Relaxed surfaces of YF3 (P-3c1)

Miller indices refer to the conventional cell with roughly a = 6.8 Å, c = 6.9 Å. A slab's termination, or an adsorbate's site, needn't be the most stable one. Unless it was free, the lattice is the bulk crystal's, which may come from another functional.

A (0001) slab (36 F and 12 Y atoms), relaxed in r2SCAN+rVV10:
48
Lattice="6.738 0 0 -3.369 5.8353 0 0 0 28.0591" pbc="T T F"
F 2.417 0.563 7.704
F 5.042 1.812 7.704
F 2.648 3.461 7.704
F 0 3.89 8.094
F 0 0 8.823
Y 4.356 0.048 8.858
Y 1.233 2.039 8.858
Y 4.518 3.748 8.858
F 3.369 1.945 9.635
F -0.829 2.31 9.997
F 1.783 3.962 9.997
F -0.954 5.398 9.997
F 4.673 0.276 11.121
F 1.272 1.65 11.121
F 4.162 3.909 11.121
F 0 3.89 11.815
Y -1.105 2.003 12.295
Y 2.187 3.877 12.295
Y -1.082 5.791 12.295
F 0 0 12.589
F 3.369 1.945 12.556
F 0.793 2.259 13.517
F -1.809 4.019 13.517
F 1.016 5.393 13.517
F 2.353 0.443 14.542
F 5.178 1.816 14.542
F 2.576 3.577 14.542
F 0 0 15.471
F 0 3.89 15.503
Y 4.451 0.045 15.764
Y 1.182 1.958 15.764
Y 4.474 3.833 15.764
F 3.369 1.945 16.244
F -0.793 1.926 16.938
F 2.097 4.185 16.938
F -1.304 5.559 16.938
F 4.323 0.437 18.062
F 1.586 1.873 18.062
F 4.198 3.525 18.062
F 0 3.89 18.424
F 0 0 19.236
Y -1.149 2.087 19.201
Y 2.136 3.797 19.201
Y -0.987 5.787 19.201
F 3.369 1.945 19.965
F 0.721 2.375 20.355
F -1.673 4.024 20.355
F 0.952 5.272 20.355

A (11-20) slab (72 F and 24 Y atoms), relaxed in r2SCAN+rVV10 with the first 38 atoms held:
96
Lattice="6.9279 0 0 0 11.6705 0 0 0 28.7759" pbc="T T F"
Y 5.196 0 12.06
F 2.916 0.388 12.094
F 0.548 11.283 12.094
Y 5.196 3.819 12.183
Y 5.196 7.851 12.183
F 0.548 4.042 12.502
F 2.916 7.628 12.502
F 6.38 1.793 12.905
F 4.012 9.878 12.905
Y 1.732 2.016 13.224
Y 1.732 9.654 13.224
F 4.012 5.447 13.313
Y 1.732 5.835 13.347
F 6.38 6.223 13.313
F 4.012 2.181 13.577
F 6.38 9.49 13.577
F 1.732 0 14.388
F 5.196 0 14.388
F 2.208 3.89 14.388
F 5.672 3.89 14.388
F 1.256 7.78 14.388
F 4.72 7.78 14.388
F 0.548 2.181 15.199
F 2.916 9.49 15.199
Y 5.196 5.835 15.429
F 0.548 5.447 15.463
F 2.916 6.223 15.463
Y 5.196 2.016 15.552
Y 5.196 9.654 15.552
F 2.916 1.793 15.871
F 0.548 9.878 15.871
F 4.012 4.042 16.274
F 6.38 7.628 16.274
Y 1.732 3.819 16.593
Y 1.732 7.851 16.593
Y 1.732 0 16.716
F 6.38 0.388 16.682
F 4.012 11.283 16.682
F 5.304 3.916 7.577
F 5.088 7.755 7.577
F 5.196 0 7.79
F 0.509 2.319 8.48
F 2.955 9.352 8.48
F 0.477 5.329 8.64
F 2.987 6.341 8.64
Y 5.196 5.835 8.732
Y 5.234 2.031 8.812
Y 5.158 9.639 8.812
F 2.953 1.613 8.929
F 0.511 10.058 8.929
F 3.806 4.042 9.475
F 6.585 7.629 9.475
Y 1.63 3.83 9.798
Y 1.834 7.841 9.798
Y 1.732 0 9.999
F 6.398 0.478 10.043
F 3.994 11.192 10.043
F 6.266 3.687 10.215
F 4.126 7.984 10.215
F 1.309 1.965 10.993
F 4.661 1.957 11.003
F 1.732 5.835 10.963
F 5.196 5.835 11.009
F 2.155 9.705 10.993
F 5.731 9.713 11.003
F 2.9 3.683 11.839
F 0.564 7.988 11.839
F 6.364 3.683 16.937
F 4.028 7.988 16.937
F 1.197 1.957 17.773
F 4.773 1.965 17.782
F 1.732 5.835 17.767
F 5.196 5.835 17.813
F 2.267 9.713 17.773
F 5.619 9.705 17.782
F 2.802 3.687 18.561
F 0.662 7.984 18.561
F 2.934 0.478 18.733
F 0.53 11.192 18.733
Y 5.196 0 18.777
Y 5.094 3.83 18.978
Y 5.298 7.841 18.978
F 0.342 4.042 19.301
F 3.122 7.629 19.301
F 6.417 1.613 19.847
F 3.975 10.058 19.847
Y 1.77 2.031 19.964
Y 1.732 5.835 20.044
Y 1.694 9.639 19.964
F 3.941 5.329 20.136
F 6.451 6.341 20.136
F 3.972 2.319 20.296
F 6.419 9.352 20.296
F 1.732 0 20.986
F 1.84 3.916 21.199
F 1.624 7.755 21.199

A (21-30) slab (90 F and 30 Y atoms), relaxed in r2SCAN+rVV10 with the first 50 atoms held:
120
Lattice="6.9279 0 0 0 17.827 0 0 0 27.7979" pbc="T T F"
F 6.38 2.754 11.736
F 0.548 15.028 11.71
Y 1.732 3.033 12.007
F 1.256 8.913 12.061
F 4.72 8.913 12.061
Y 5.196 14.933 12.088
F 4.012 3.261 12.323
F 2.916 14.774 12.443
F 4.012 17.059 12.414
F 2.916 10.745 12.535
F 2.208 5.093 12.796
F 5.672 5.093 12.796
Y 5.196 10.974 12.85
Y 1.732 16.9 12.769
F 0.548 11.253 13.121
F 6.38 16.806 13.147
F 2.916 7.587 13.411
F 1.732 1.273 13.531
F 5.196 1.273 13.531
Y 5.196 7.2 13.451
F 6.38 13.548 13.505
F 0.548 6.826 13.557
Y 1.732 13.174 13.612
F 4.012 12.786 13.652
F 0.548 3.568 13.916
F 6.38 9.121 13.942
Y 1.732 9.4 14.213
Y 5.196 3.473 14.293
F 1.256 15.28 14.267
F 4.72 15.28 14.267
F 4.012 9.628 14.528
F 2.916 3.314 14.649
F 4.012 5.599 14.62
F 2.916 17.112 14.74
Y 1.732 5.44 14.975
F 2.208 11.46 15.002
F 5.672 11.46 15.002
Y 5.196 17.34 15.056
F 0.548 17.62 15.326
F 6.38 5.345 15.352
F 2.916 13.954 15.616
F 6.38 2.088 15.711
F 1.732 7.64 15.737
F 5.196 7.64 15.737
Y 5.196 13.567 15.656
Y 1.732 1.713 15.818
F 0.548 13.193 15.763
F 4.012 1.326 15.858
F 0.548 9.935 16.121
F 6.38 15.487 16.147
F 5.062 13.82 7.608
F 2.753 15.247 8.092
F 5.331 10.187 8.294
F 0.155 16.516 8.26
Y 4.906 15.84 8.532
F 3.564 17.696 8.64
F 3.004 12.579 8.989
Y 5.201 12.202 9.147
F 6.231 0.883 9.202
F 5.197 6.465 9.176
F 0.537 12.009 9.169
Y 1.419 0.369 9.339
F 0.508 8.899 9.433
F 6.41 14.295 9.574
F 1.406 2.47 9.835
Y 1.716 14.248 9.755
F 4.64 2.791 9.851
Y 5.25 8.573 9.898
F 2.915 8.266 10.071
F 3.887 10.602 10.218
F 3.995 14.615 10.167
F 2.888 4.847 10.39
Y 1.678 10.47 10.532
F 2.066 16.428 10.459
F 5.468 16.616 10.507
Y 5.108 4.74 10.644
F 0.454 4.951 10.827
F 6.299 10.535 10.904
Y 5.133 1.017 11.148
F 2.892 1.079 11.173
F 6.476 7.268 11.287
F 1.752 12.675 11.346
F 5.176 12.733 11.342
F 0.489 0.405 11.386
Y 1.789 6.739 11.392
F 4.104 6.554 11.566
F 1.253 3.826 16.501
F 4.74 3.906 16.473
Y 1.738 15.648 16.481
Y 5.228 9.902 16.568
F 2.996 9.624 16.823
F 4.001 15.968 16.761
F 2.844 5.72 16.91
F 3.985 11.908 16.888
Y 1.676 11.745 17.192
F 5.575 0.045 17.328
Y 5.136 5.997 17.295
F 2.255 17.785 17.256
F 0.417 6.202 17.538
F 6.423 11.514 17.622
Y 5.316 2.285 17.831
F 2.938 2.474 17.766
F 1.858 13.818 17.895
F 5.268 14.031 17.917
F 0.557 1.673 17.98
Y 1.701 8.122 17.956
F 6.397 8.537 17.952
F 3.929 7.645 18.143
F 0.612 16.109 18.362
Y 5.396 16.043 18.487
F 6.484 4.047 18.55
Y 1.829 4.487 18.608
F 4.037 4.715 18.845
F 1.645 10.167 18.789
Y 2.194 0.777 19.346
F 4.405 1.373 19.535
F 1.85 6.506 19.496
F 3.596 16.726 19.469
F 1.873 2.874 20.07
F 0.586 0.055 20.372

A (11-21) slab (72 F and 24 Y atoms), relaxed in r2SCAN+rVV10 with the first 34 atoms held:
96
Lattice="9.6641 0 0 2.6174 9.3029 0 0 0 27.3019" pbc="T T F"
F 4.066 0.64 11.587
F 5.457 6.383 11.715
Y 7.745 1.076 11.847
Y 3.133 7.164 11.847
Y 5.396 4.088 11.957
Y 2.187 1.657 12.315
Y 9.503 4.669 12.425
Y 7.068 7.883 12.425
F 4.744 8.665 12.557
F 3.518 5.105 12.685
F 7.277 5.026 12.924
F 11.174 8.464 12.894
F 6.109 0.043 13.105
F 6.549 2.521 13.102
F 9.158 2.352 13.161
F 4.044 2.577 13.342
F 1.659 3.506 13.592
F 10.891 6.001 13.709
F 8.506 6.929 13.959
F 3.393 7.154 14.141
F 3.824 0.161 14.196
F 6.001 6.986 14.2
F 1.376 1.042 14.408
F 5.273 4.481 14.378
F 9.032 4.402 14.617
F 7.806 0.842 14.745
Y 5.482 1.623 14.876
Y 3.047 4.838 14.876
Y 10.363 7.849 14.987
Y 7.154 5.419 15.344
Y 9.417 2.342 15.455
Y 4.805 8.431 15.455
F 7.093 3.124 15.587
F 8.484 8.867 15.715
F 6.253 5.063 7.569
F 3.712 7.507 7.835
F 10.965 8.684 7.945
F 6.157 2.049 8.099
F 8.181 8.574 8.074
F 5.592 9.058 8.2
F 3.589 2.803 8.335
F 10.981 5.774 8.437
F 9.846 3.177 8.451
Y 7.575 3.507 8.85
Y 5.469 6.675 8.803
F 8.383 5.588 8.884
Y 0.486 0.071 8.952
Y 4.574 0.93 9.221
Y 9.611 7.361 9.17
Y 2.112 3.993 9.391
F 8.385 1.426 9.624
F 3.729 5.592 9.816
F 2.126 1.429 9.864
F 6.133 4.765 9.993
F 6.894 7.798 10.115
F 4.298 8.067 10.211
F 11.446 8.034 10.298
F 9.044 9.132 10.485
F 5.997 2.292 10.638
F 3.541 3.184 10.969
F 8.14 3.55 11.023
F 11.13 5.609 11.088
F 0.969 3.206 11.155
F 0.292 0.64 11.406
F 8.805 6.621 11.394
F 3.745 2.885 15.908
F 2.594 8.866 15.896
F 1.917 6.3 16.147
F 1.42 3.897 16.214
F 4.411 5.956 16.279
F 9.009 6.322 16.333
F 6.553 7.214 16.664
F 3.506 0.374 16.817
F 1.104 1.472 17.004
F 8.252 1.439 17.09
F 5.656 1.708 17.187
F 6.417 4.742 17.309
F 10.424 8.077 17.438
F 8.821 3.915 17.486
F 4.165 8.08 17.678
Y 10.438 5.514 17.911
Y 2.939 2.145 18.132
Y 7.976 8.576 18.081
Y 9.446 0.132 18.35
F 4.167 3.918 18.418
Y 7.081 2.831 18.499
Y 4.975 6 18.452
F 1.569 3.733 18.865
F 2.704 6.329 18.851
F 8.962 6.704 18.967
F 6.958 0.448 19.102
F 4.369 0.932 19.228
F 6.393 7.457 19.203
F 1.585 0.823 19.357
F 8.838 1.999 19.467
F 6.297 4.443 19.732

A (21-30) slab (90 F and 30 Y atoms), relaxed in r2SCAN+rVV10 with the first 44 atoms held:
120
Lattice="6.9279 0 0 0 17.827 0 0 0 26.3276" pbc="T T F"
Y 1.732 10.534 11.299
F 2.208 16.554 11.326
F 5.672 16.554 11.326
Y 5.196 4.607 11.38
F 0.548 4.886 11.651
F 6.38 10.439 11.676
F 2.916 1.221 11.94
Y 5.196 0.833 11.98
F 6.38 7.181 12.035
F 0.548 0.459 12.087
Y 1.732 6.807 12.142
F 1.732 12.734 12.061
F 5.196 12.734 12.061
F 4.012 6.42 12.182
F 0.548 15.028 12.446
F 6.38 2.754 12.472
Y 1.732 3.033 12.742
F 1.256 8.913 12.796
F 4.72 8.913 12.796
Y 5.196 14.933 12.823
F 4.012 3.261 13.058
F 4.012 17.059 13.149
F 2.916 14.774 13.178
F 2.916 10.745 13.27
F 2.208 5.093 13.531
F 5.672 5.093 13.531
Y 1.732 16.9 13.504
Y 5.196 10.974 13.585
F 0.548 11.253 13.856
F 6.38 16.806 13.882
F 2.916 7.587 14.146
Y 5.196 7.2 14.186
F 6.38 13.548 14.241
F 1.732 1.273 14.267
F 5.196 1.273 14.267
F 0.548 6.826 14.292
Y 1.732 13.174 14.347
F 4.012 12.786 14.387
F 0.548 3.568 14.651
F 6.38 9.121 14.677
Y 1.732 9.4 14.948
Y 5.196 3.473 15.029
F 1.256 15.28 15.002
F 4.72 15.28 15.002
F 1.391 9.735 7.051
F 1.56 6.019 7.531
F 3.997 11.805 7.64
F 0.241 2.696 7.736
F 5.267 17.785 7.76
Y 1.947 11.757 7.899
F 3.626 3.79 8.245
F 1.307 13.781 8.151
F 4.979 14.08 8.343
F 2.85 1.404 8.373
Y 5.122 2.078 8.494
Y 1.904 8.011 8.452
F 3.971 8.063 8.534
F 2.908 16.019 8.934
Y 1.574 4.217 8.977
F 5.466 10.207 9.122
F 2.427 10.126 9.228
Y 5.124 16.059 9.204
F 0.472 16.368 9.35
F 6.272 4.061 9.482
F 0.502 11.747 9.639
F 6.489 0.948 9.843
Y 5.136 12.273 9.761
F 2.88 12.652 9.781
Y 1.786 0.371 9.95
F 1.625 6.339 9.918
F 5.243 6.379 9.977
F 0.435 8.654 9.972
F 4.109 0.117 10.081
F 6.472 14.107 10.297
F 1.418 2.544 10.449
Y 1.71 14.571 10.352
Y 5.139 8.516 10.537
F 4.63 2.541 10.575
F 4.022 14.687 10.816
F 2.947 4.437 10.899
F 2.83 8.375 10.884
F 3.982 10.731 11.061
F 2.946 3.276 15.266
F 4.098 5.632 15.443
F 3.981 9.57 15.429
F 2.906 17.147 15.511
Y 1.788 5.49 15.791
F 2.298 11.466 15.752
F 5.51 11.463 15.879
Y 5.218 17.263 15.975
F 0.455 17.727 16.031
F 2.819 13.89 16.247
F 6.493 5.353 16.355
F 1.685 7.628 16.351
F 5.303 7.668 16.41
Y 5.142 13.636 16.378
F 4.047 1.355 16.546
F 0.439 13.059 16.485
Y 1.792 1.734 16.566
F 6.426 2.26 16.689
F 0.656 9.946 16.845
F 6.456 15.466 16.977
F 4.501 3.881 17.1
Y 1.804 15.775 17.123
F 1.462 3.8 17.206
Y 5.354 9.79 17.351
F 4.02 15.815 17.393
F 2.957 5.944 17.793
Y 1.806 11.929 17.834
Y 5.024 5.996 17.875
F 4.078 12.603 17.955
F 1.949 17.754 17.985
F 3.302 10.216 18.083
F 5.621 0.226 18.176
Y 4.981 2.25 18.428
F 6.687 11.311 18.592
F 1.661 14.049 18.568
F 2.931 2.202 18.688
F 5.368 7.988 18.796
F 5.537 4.272 19.277

A (0001) slab (54 F and 18 Y atoms), relaxed in r2SCAN+rVV10 with the first 30 atoms held:
72
Lattice="6.738 0 0 -3.369 5.8353 0 0 0 34.987" pbc="T T F"
F 0.811 2.181 13.481
F -1.886 4.042 13.481
F 1.075 5.447 13.481
F 2.294 0.388 14.578
F 5.255 1.793 14.578
F 2.558 3.655 14.578
F 0 3.89 15.285
F 0 0 15.762
Y 4.41 0 15.762
Y 1.164 2.016 15.762
Y -2.205 3.819 15.762
F 3.369 1.945 16.238
F -0.811 2.181 16.945
F 1.886 4.042 16.945
F -1.075 5.447 16.945
F 4.444 0.388 18.042
F 1.483 1.793 18.042
F 4.18 3.655 18.042
F 0 3.89 18.749
F 0 0 19.225
Y 2.328 0 19.225
Y -1.164 2.016 19.225
Y 2.205 3.819 19.225
F 3.369 1.945 19.701
F 0.811 2.181 20.409
F -1.886 4.042 20.409
F 1.075 5.447 20.409
F 2.294 0.388 21.506
F 5.255 1.793 21.506
F 2.558 3.655 21.506
F 2.409 0.549 7.697
F 5.059 1.812 7.697
F 2.64 3.475 7.697
F 0 3.89 8.086
F 0 0 8.82
Y 4.352 0.046 8.847
Y 1.233 2.043 8.847
Y 4.522 3.746 8.847
F 3.369 1.945 9.586
F -0.798 2.301 10.002
F 1.776 3.993 10.002
F -0.977 5.376 10.002
F 4.59 0.327 11.105
F 1.357 1.697 11.105
F 4.16 3.811 11.105
F 0 3.89 11.861
Y -1.13 2.003 12.294
Y 2.199 3.855 12.294
Y -1.069 5.812 12.294
F 0 0 12.454
F 3.369 1.945 12.664
F 0 3.89 22.323
F 0 0 22.533
Y 4.438 0.023 22.692
Y 1.17 1.98 22.692
Y 4.499 3.832 22.692
F 3.369 1.945 23.126
F -0.791 2.024 23.882
F 2.012 4.138 23.882
F -1.221 5.508 23.882
F 4.346 0.459 24.985
F 1.593 1.842 24.985
F 4.167 3.534 24.985
F 0 3.89 25.401
Y -1.153 2.09 26.14
Y 2.136 3.792 26.14
Y -0.983 5.789 26.14
F 0 0 26.167
F 3.369 1.945 26.901
F 0.729 2.36 27.29
F -1.69 4.024 27.29
F 0.96 5.287 27.29

A (10-11) slab (54 F and 18 Y atoms), relaxed in r2SCAN+rVV10 with the first 32 atoms held:
72
Lattice="6.738 0 0 3.369 9.0579 0 0 0 29.1099" pbc="T T F"
Y 4.533 1.514 11.897
F 7.549 4.313 12.113
F 6.738 1.832 12.258
F 4.444 7.279 12.267
F 3.369 5.006 12.389
F 9.032 8.617 12.38
F 2.558 2.525 12.534
Y 5.574 5.325 12.75
F 8.221 6.374 13.342
Y 1.041 0.215 13.439
F 3.369 0.215 13.439
F 4.852 3.114 13.537
Y 2.205 4.163 14.129
F 5.927 6.963 14.345
F 5.663 0.87 14.498
F 6.738 4.481 14.49
F 1.075 2.209 14.612
F 3.369 7.656 14.62
F 4.18 5.174 14.765
Y 7.902 7.974 14.981
F 5.255 9.023 15.573
F 3.369 2.864 15.671
Y 5.697 2.864 15.671
F 8.624 5.763 15.768
Y 4.533 6.813 16.36
F 4.18 0.554 16.576
F 7.813 3.52 16.73
F 6.738 7.131 16.721
F 5.663 4.858 16.843
F 6.738 1.247 16.852
F 9.296 7.824 16.997
Y 2.205 1.565 17.213
F 3.971 8.127 7.612
F 5.063 2.161 7.658
F 6.944 8.835 7.76
Y 5.635 0.048 8.459
F 1.269 1.119 8.899
Y 4.764 3.822 9.029
F 5.056 5.975 8.96
F 8.208 6.999 9.04
F 6.926 3.894 9.112
Y 5.61 8.115 9.323
F 2.73 4.691 9.921
F 5.862 1.71 10.013
F 3.409 2.302 10.018
F 3.468 8.06 10.088
F 7.563 8.939 10.333
Y 1.259 2.635 10.541
F 5.203 3.807 11.14
F 6.636 6.576 11.135
Y 8.898 6.596 11.145
F 1.921 0.476 11.264
F 4.817 2.603 17.846
Y 7.947 5.541 17.965
F 3.471 5.561 17.975
F 4.904 8.33 17.97
Y 5.479 0.444 18.569
F 2.544 3.199 18.777
F 6.639 4.077 19.022
F 3.329 0.778 19.091
F 0.876 1.369 19.097
F 7.377 7.446 19.189
Y 4.497 4.022 19.787
F 3.181 8.243 19.998
F 8.637 5.138 20.07
Y 5.343 8.315 20.081
F 5.469 1.96 20.211
F 5.051 6.162 20.15
Y 7.841 3.031 20.651
F 3.163 3.303 21.35
F 1.675 0.919 21.451
F 6.136 4.01 21.497

A (21-32) slab (108 F and 36 Y atoms), relaxed in r2SCAN+rVV10 with the first 58 atoms held:
144
Lattice="9.6641 0 0 -0.2685 15.1501 0 0 0 27.7003" pbc="T T F"
Y 6.531 5.866 11.634
F 6.272 8.159 11.593
Y 0.161 3.305 11.702
F 3.039 10.642 11.673
F 3.287 13.189 11.938
F 5.572 14.281 12.041
F 6.088 1.678 12.306
Y 2.596 6.454 12.345
Y 8.966 9.015 12.277
F 2.855 4.16 12.386
F 5.464 4.103 12.555
F 7.969 4.345 12.609
F 9.089 11.44 12.638
F 5.33 11.678 12.555
F 1.59 14.839 12.715
F 8.154 6.93 12.92
Y 4.859 9.491 12.852
F 8.02 14.505 12.92
Y 1.65 11.944 12.988
F 4.92 6.596 13.125
F 8.474 1.94 13.231
F 7.085 9.994 13.202
F 1.314 2.182 13.284
F 1.18 9.757 13.284
F 3.923 2.124 13.454
F 0.69 4.607 13.534
Y 3.913 14.981 13.495
Y 7.208 12.42 13.563
F 0.938 7.154 13.798
F 3.223 8.246 13.902
Y 6.617 2.98 14.138
Y 0.247 0.419 14.206
F 3.471 10.793 14.167
F 0.238 13.275 14.246
F 2.981 5.643 14.416
F 2.846 13.218 14.416
F 6.74 5.405 14.498
F 5.351 13.46 14.469
F 8.905 8.804 14.575
Y 2.51 3.456 14.712
F 5.805 0.895 14.78
Y 8.966 5.909 14.848
F 5.671 8.47 14.78
F 2.571 0.561 14.985
F 8.495 3.722 15.145
F 4.736 3.959 15.063
F 5.856 11.055 15.092
F 8.361 11.297 15.145
F 1.305 11.239 15.314
Y 4.859 6.385 15.423
Y 1.564 8.946 15.355
F 7.737 13.722 15.394
F 8.253 1.119 15.659
F 0.874 2.211 15.762
F 1.122 4.758 16.027
Y 3.999 12.095 15.998
F 7.553 7.24 16.107
Y 7.294 9.534 16.066
F 5.844 4.476 7.62
F 8.712 4.909 7.634
F 8.082 7.578 8.019
F 2.141 5.796 8.295
F 8.438 10.237 8.4
F 3.982 7.944 8.646
F 7.953 1.327 8.72
Y 4.299 5.605 8.67
F 1.171 8.234 8.696
Y 7.548 3.435 8.802
Y 0.065 6.333 8.954
F 3.331 11.264 9.086
F 6.516 11.659 9.093
F -0.031 13.836 9.098
F 3.547 3.676 9.28
Y 6.887 8.903 9.308
F 0.074 3.53 9.504
F 6.076 6.776 9.502
F 3.157 13.878 9.456
F 5.972 14.198 9.499
F 5.683 1.798 9.774
Y 2.643 9.356 9.839
Y 8.751 11.921 9.763
F 5.862 4.293 10.132
F 8.134 5.299 10.181
Y 4.813 12.535 10.312
F 8.54 7.812 10.438
F 5.101 9.999 10.376
F 0.658 10.422 10.439
Y 1.553 14.892 10.481
Y 7.266 0.451 10.812
F 2 2.069 10.751
F 4.043 5.797 10.81
F 7.765 10.188 10.843
F 7.865 2.658 10.855
F 9.529 0.689 11.045
F 1.011 5.483 10.99
Y 4.235 2.759 11.146
F 7.415 12.818 11.207
F 0.798 12.909 11.173
F 1.262 8.032 11.339
F 3.826 0.567 11.355
F 3.697 8.178 11.409
F 0.464 7.222 16.291
F 0.335 14.833 16.345
F 2.898 7.368 16.361
F 3.363 2.491 16.528
F 6.41 2.582 16.493
Y -0.074 12.64 16.554
F 3.15 9.917 16.71
F 4.296 14.711 16.655
F 5.96 12.741 16.845
F 6.06 5.212 16.857
F 0.117 9.603 16.89
F 2.16 13.331 16.949
Y 6.559 14.949 16.888
Y 2.607 0.508 17.219
F 3.503 4.978 17.261
F 8.724 5.401 17.325
F 5.285 7.588 17.263
Y 9.012 2.865 17.389
F 5.691 10.101 17.519
F 7.963 11.107 17.568
Y 5.074 3.479 17.938
Y 1.518 6.043 17.861
F 8.142 13.602 17.926
F 7.853 1.202 18.201
F 1.004 1.522 18.244
F 7.749 8.624 18.198
F 4.087 11.869 18.196
Y 6.938 6.496 18.393
F 0.613 11.724 18.421
F 4.192 1.563 18.602
F 7.309 3.741 18.607
F 0.83 4.136 18.614
Y 4.096 9.066 18.747
Y 6.277 11.965 18.898
F 2.989 7.166 19.004
Y -0.138 9.795 19.03
F 5.872 14.073 18.98
F 0.178 7.456 19.054
F 5.386 5.163 19.3
F 2.02 9.604 19.405
F 5.743 7.822 19.682
F 5.113 10.491 20.066
F 7.981 10.924 20.081

A (10-10) slab (36 F and 12 Y atoms), relaxed in r2SCAN+rVV10:
48
Lattice="6.738 0 0 0 6.9279 0 0 0 25.4967" pbc="T T F"
F 4.072 3.266 7.155
F 2.666 6.73 7.155
F 0.314 2.136 7.794
F 6.424 5.6 7.794
Y 2.46 1.877 7.994
Y 4.278 5.34 7.994
F 4.644 0.728 8.152
F 2.094 4.192 8.152
F 1.258 0.491 9.413
F 5.48 3.955 9.413
Y 5.862 1.759 9.7
Y 0.876 5.223 9.7
F 3.45 1.976 9.926
F 3.288 5.44 9.926
F 1.087 2.938 10.169
F 5.651 6.402 10.169
F 0.031 1.244 11.709
F 4.937 2.888 11.655
F 6.707 4.708 11.709
F 1.801 6.352 11.655
Y 2.216 1.716 11.921
Y 4.522 5.18 11.921
F 4.144 0.522 12.049
F 2.594 3.985 12.049
F 0.775 2.942 13.448
F 5.963 6.406 13.448
Y 5.585 1.748 13.575
Y 1.153 5.212 13.575
F 1.568 0.576 13.842
F 3.4 2.22 13.788
F 5.17 4.04 13.842
F 3.338 5.684 13.788
F 4.456 0.526 15.328
F 2.282 3.99 15.328
F 0.081 1.488 15.571
F 6.657 4.952 15.571
Y 2.493 1.705 15.797
Y 4.245 5.169 15.797
F 4.627 2.973 16.084
F 2.111 6.437 16.084
F 1.275 2.735 17.345
F 5.463 6.199 17.345
Y 5.829 1.587 17.503
Y 0.909 5.051 17.503
F 3.683 1.328 17.702
F 3.055 4.792 17.702
F 0.703 0.198 18.341
F 6.035 3.662 18.341

A (11-22) slab (90 F and 30 Y atoms), relaxed in r2SCAN+rVV10 with the first 60 atoms held:
120
Lattice="9.6641 0 0 0 11.6705 0 0 0 29.315" pbc="T T F"
F 1.035 1.945 11.911
F 5.867 7.78 11.911
F 4.794 2.181 11.999
F 3.258 7.628 12.005
F 6.208 0 12.242
F 4.61 5.447 12.188
F 1.376 5.835 12.242
F 2.974 0.388 12.297
F 2.79 3.655 12.486
F 4.326 9.878 12.48
F 6.549 3.89 12.574
F 1.717 9.725 12.574
F 8.876 9.878 12.769
Y 0.65 0 12.989
Y 0.564 3.819 13.077
F 8.592 5.447 13.062
Y 0.564 7.851 13.077
F 8.408 2.181 13.251
F 6.491 9.49 13.649
Y 4.671 3.819 13.823
F 6.307 6.223 13.838
Y 4.671 7.851 13.823
Y 4.585 0 13.911
F 6.023 1.793 14.131
F 3.518 1.945 14.326
F 8.35 7.78 14.326
F 0.909 1.793 14.42
F 2.445 8.016 14.414
F 2.261 11.283 14.603
F 8.691 0 14.658
F 3.859 5.835 14.658
F 0.625 6.223 14.712
F 1.977 4.042 14.895
F 0.441 9.49 14.901
F 9.032 3.89 14.989
F 4.2 9.725 14.989
F 6.528 4.042 15.184
Y 7.965 5.835 15.404
Y 7.879 2.016 15.492
Y 7.879 9.654 15.492
F 6.243 11.283 15.477
F 6.059 8.016 15.666
F 4.142 3.655 16.064
Y 2.322 2.016 16.238
Y 2.322 9.654 16.238
F 3.958 0.388 16.253
Y 2.236 5.835 16.326
F 3.674 7.628 16.546
F 6.001 1.945 16.741
F 1.169 7.78 16.741
F 0.096 2.181 16.829
F 8.225 7.628 16.835
F 9.576 5.447 17.018
F 1.51 0 17.073
F 7.94 0.388 17.127
F 6.342 5.835 17.073
F 7.756 3.655 17.316
F 9.292 9.878 17.31
F 1.851 3.89 17.405
F 6.683 9.725 17.405
F 9.401 6.34 7.818
F 8.942 10.32 7.805
F 8.767 2.368 8.184
F 1.492 9.623 8.845
Y 9.166 4.351 8.975
Y 9.349 8.3 8.967
Y 9.294 0.313 9.162
F 1.294 1.878 9.183
F 3.189 7.716 9.429
F 1.475 5.006 9.469
F 7.287 8.303 9.491
F 7.16 0.84 9.613
F 3.619 0.099 9.759
F 5.351 5.998 9.92
F 3.691 3.737 9.956
F 7.097 3.8 10.036
F 8.505 6.061 10.062
F 5.147 9.728 10.135
F 8.754 10.097 10.245
Y 3.223 5.882 10.536
Y 2.99 9.669 10.54
Y 2.889 1.873 10.681
F 1.254 11.398 10.67
F 0.935 8.011 10.766
F 9.274 3.676 11.061
F 8.714 0.606 11.413
Y 6.927 9.604 11.391
Y 6.997 2.005 11.478
Y 6.878 5.874 11.499
F 8.268 7.712 11.817
F 4.282 9.794 17.498
Y 5.553 3.83 17.837
Y 5.673 11.632 17.816
F 3.836 5.229 17.902
Y 5.623 7.901 17.924
F 3.276 2.159 18.254
F 1.951 9.495 18.549
Y 9.661 3.962 18.634
F 1.632 6.108 18.645
Y 9.56 7.837 18.775
Y 9.327 11.624 18.779
F 3.796 7.409 19.07
F 7.403 7.778 19.18
F 5.453 2.035 19.279
F 4.045 11.444 19.253
F 8.86 2.099 19.359
F 7.199 11.508 19.395
F 8.931 5.736 19.556
F 5.39 4.995 19.702
F 1.411 0.829 19.846
F 5.263 9.202 19.824
F 9.361 9.79 19.886
F 1.592 3.957 20.132
Y 3.256 5.523 20.153
Y 3.384 1.484 20.34
Y 3.201 9.206 20.348
F 1.394 7.882 20.47
F 3.783 3.467 21.131
F 3.608 7.186 21.51
F 3.149 11.166 21.497
